Relaxed structures: R-3m Y2C(0001) on Pnnm NiSb2(010)

11 cells of Y2C(0001) on 6 of NiSb2(010), with [4-510] along [102]; the film is strained by −0.9% and −2.9% in the plane and +1.5% along its normal. The learned potential PET-MAD placed the film on the substrate, for up to three pairs of terminations. DFT then relaxed up to 6 Å on each side of the interface, with the rest of the substrate held and the rest of the film rigid, and the same atoms of each slab alone.

The interface (22 C, 24 Ni, 48 Sb and 44 Y atoms), relaxed in r2SCAN+rVV10:
138
Lattice="7.6959 5.172 0 -7.6959 10.344 0 0 0 35.84" pbc="T T F"
Sb -0.002 3.718 6.71
Sb 3.846 3.718 6.71
Sb -3.85 8.89 6.71
Sb -0.002 8.89 6.71
Sb 3.846 8.89 6.71
Sb -0.002 14.062 6.71
Ni 1.922 2.536 7.815
Ni -1.926 7.708 7.815
Ni 1.922 7.708 7.815
Ni 5.77 7.708 7.815
Ni -1.926 12.88 7.815
Ni 1.922 12.88 7.815
Sb 0 0.966 8.341
Sb -3.848 6.138 8.341
Sb 0 6.138 8.341
Sb 3.848 6.138 8.341
Sb -3.848 11.31 8.341
Sb 0 11.31 8.341
Sb -1.925 3.743 9.938
Sb 1.923 3.743 9.938
Sb -5.773 8.915 9.938
Sb -1.925 8.915 9.938
Sb 1.923 8.915 9.938
Sb -1.925 14.087 9.938
Ni -0.001 0.005 10.783
Ni -3.849 5.177 10.783
Ni -0.001 5.177 10.783
Ni 3.847 5.177 10.783
Ni -3.849 10.349 10.783
Ni -0.001 10.349 10.783
Sb 1.924 1.45 11.657
Sb -1.924 6.622 11.657
Sb 1.924 6.622 11.657
Sb 5.772 6.621 11.657
Sb -1.924 11.793 11.657
Sb 1.924 11.793 11.657
Sb 0.012 4.057 13.04
Sb 3.862 4.065 13.037
Sb -3.85 9.225 13.038
Sb -0.007 9.206 13.034
Sb 3.85 9.205 13.031
Sb 0.008 14.408 13.037
Ni -1.899 2.613 13.913
Ni 1.951 2.623 13.914
Ni -5.772 7.777 13.917
Ni -1.929 7.769 13.919
Ni 1.928 7.769 13.912
Ni -1.909 12.96 13.913
Sb 0.038 1.17 14.772
Sb -3.848 6.314 14.757
Sb 0.013 6.329 14.783
Sb 3.881 6.342 14.772
Sb -3.829 11.502 14.775
Sb 0 11.488 14.761
Sb 1.886 8.881 16.246
Sb -1.868 14.079 16.243
Sb -1.914 3.739 16.261
Sb 1.967 3.755 16.255
Sb -5.744 8.874 16.255
Sb -1.948 8.861 16.264
Ni 0.025 5.18 17.03
Ni 3.931 5.184 17.021
Ni -7.619 10.347 17.023
Ni -3.841 10.335 17.028
Ni -0.058 10.318 17
Ni 3.798 10.316 16.977
Sb 1.993 1.387 17.897
Sb -1.99 6.482 17.88
Sb 2.034 6.514 17.881
Sb 5.912 6.515 17.889
Sb -1.959 11.739 17.892
Sb 1.821 11.685 17.88
Y 5.874 4.035 20.125
Y 2.368 4.452 20.189
Y -5.987 8.802 20.154
Y 0.221 1.646 20.31
Y -1.079 4.935 20.268
Y 4.371 7.299 20.31
Y 0.932 7.816 20.34
Y -2.494 8.339 20.271
Y 3.19 10.624 20.279
Y -0.309 11.091 20.29
Y -3.879 11.532 20.313
C 4.017 3.252 21.517
C -4.341 7.526 21.546
C -0.153 13.163 21.497
C 0.525 3.688 21.572
C -2.94 4.155 21.602
C 6.058 6.022 21.646
C -0.887 7.015 21.634
C 1.296 9.829 21.631
C -5.779 10.743 21.648
C 2.559 6.508 21.664
C -2.216 10.303 21.659
Y 4.211 5.244 22.945
Y 1.485 11.915 22.93
Y -2.01 12.377 22.931
Y 0.032 15.137 22.936
Y 2.161 2.449 22.957
Y -1.358 2.89 22.982
Y 0.725 5.719 22.981
Y -2.747 6.233 22.966
Y 2.859 8.559 23.006
Y -0.626 9.057 23.013
Y -4.138 9.521 22.977
Y 4.02 3.201 26.374
Y 0.522 3.671 26.374
Y -2.976 4.141 26.374
Y 6.119 6.022 26.374
Y 2.621 6.492 26.374
Y -0.877 6.963 26.374
Y -4.375 7.433 26.374
Y 1.222 9.784 26.374
Y -2.277 10.254 26.374
Y -5.775 10.724 26.374
Y -0.178 13.075 26.374
C 2.147 2.416 27.765
C -1.351 2.886 27.765
C 4.246 5.237 27.765
C 0.748 5.708 27.765
C -2.75 6.178 27.765
C 2.847 8.529 27.765
C -0.651 8.999 27.765
C -4.149 9.469 27.765
C 1.448 11.82 27.765
C -2.05 12.29 27.765
C 0.049 15.111 27.765
Y 0.283 1.634 29.092
Y 5.88 3.985 29.092
Y 2.381 4.455 29.092
Y -1.117 4.925 29.092
Y 4.48 7.276 29.092
Y 0.982 7.746 29.092
Y -2.516 8.216 29.092
Y -6.014 8.686 29.092
Y 3.081 10.567 29.092
Y -0.417 11.037 29.092
Y -3.915 11.507 29.092

The strained slab of R-3m Y2C(0001) alone (22 C and 44 Y atoms), relaxed in r2SCAN+rVV10:
66
Lattice="7.6959 5.172 0 -7.6959 10.344 0 0 0 22.4" pbc="T T F"
Y 0.281 1.683 6.848
Y 5.878 4.034 6.848
Y 2.38 4.504 6.848
Y -1.119 4.975 6.848
Y 4.478 7.325 6.848
Y 0.98 7.796 6.848
Y -2.518 8.266 6.848
Y -6.016 8.736 6.848
Y 3.079 10.617 6.848
Y -0.419 11.087 6.848
Y -3.917 11.557 6.848
C 4.008 3.25 8.104
C 0.51 3.72 8.104
C -2.989 4.19 8.104
C 6.107 6.071 8.104
C 2.608 6.541 8.104
C -0.89 7.011 8.104
C -4.388 7.481 8.104
C 1.209 9.832 8.104
C -2.289 10.302 8.104
C -5.787 10.773 8.104
C -0.19 13.123 8.104
Y 2.14 2.462 9.548
Y -1.358 2.932 9.548
Y 4.239 5.283 9.548
Y 0.741 5.753 9.548
Y -2.757 6.223 9.548
Y 2.84 8.574 9.548
Y -0.658 9.044 9.548
Y -4.157 9.515 9.548
Y 1.441 11.865 9.548
Y -2.058 12.336 9.548
Y 0.041 15.157 9.548
Y 3.998 3.236 12.908
Y 0.5 3.706 12.908
Y -2.998 4.176 12.908
Y 6.097 6.057 12.908
Y 2.599 6.527 12.908
Y -0.9 6.997 12.908
Y -4.398 7.467 12.908
Y 1.199 9.818 12.908
Y -2.299 10.288 12.908
Y -5.797 10.758 12.908
Y -0.2 13.109 12.908
C 2.125 2.451 14.299
C -1.373 2.921 14.299
C 4.224 5.272 14.299
C 0.726 5.742 14.299
C -2.772 6.212 14.299
C 2.825 8.563 14.299
C -0.673 9.033 14.299
C -4.171 9.504 14.299
C 1.426 11.854 14.299
C -2.072 12.325 14.299
C 0.026 15.146 14.299
Y 0.26 1.668 15.626
Y 5.857 4.019 15.626
Y 2.359 4.489 15.626
Y -1.139 4.959 15.626
Y 4.458 7.31 15.626
Y 0.96 7.78 15.626
Y -2.538 8.251 15.626
Y -6.036 8.721 15.626
Y 3.059 10.602 15.626
Y -0.439 11.072 15.626
Y -3.937 11.542 15.626
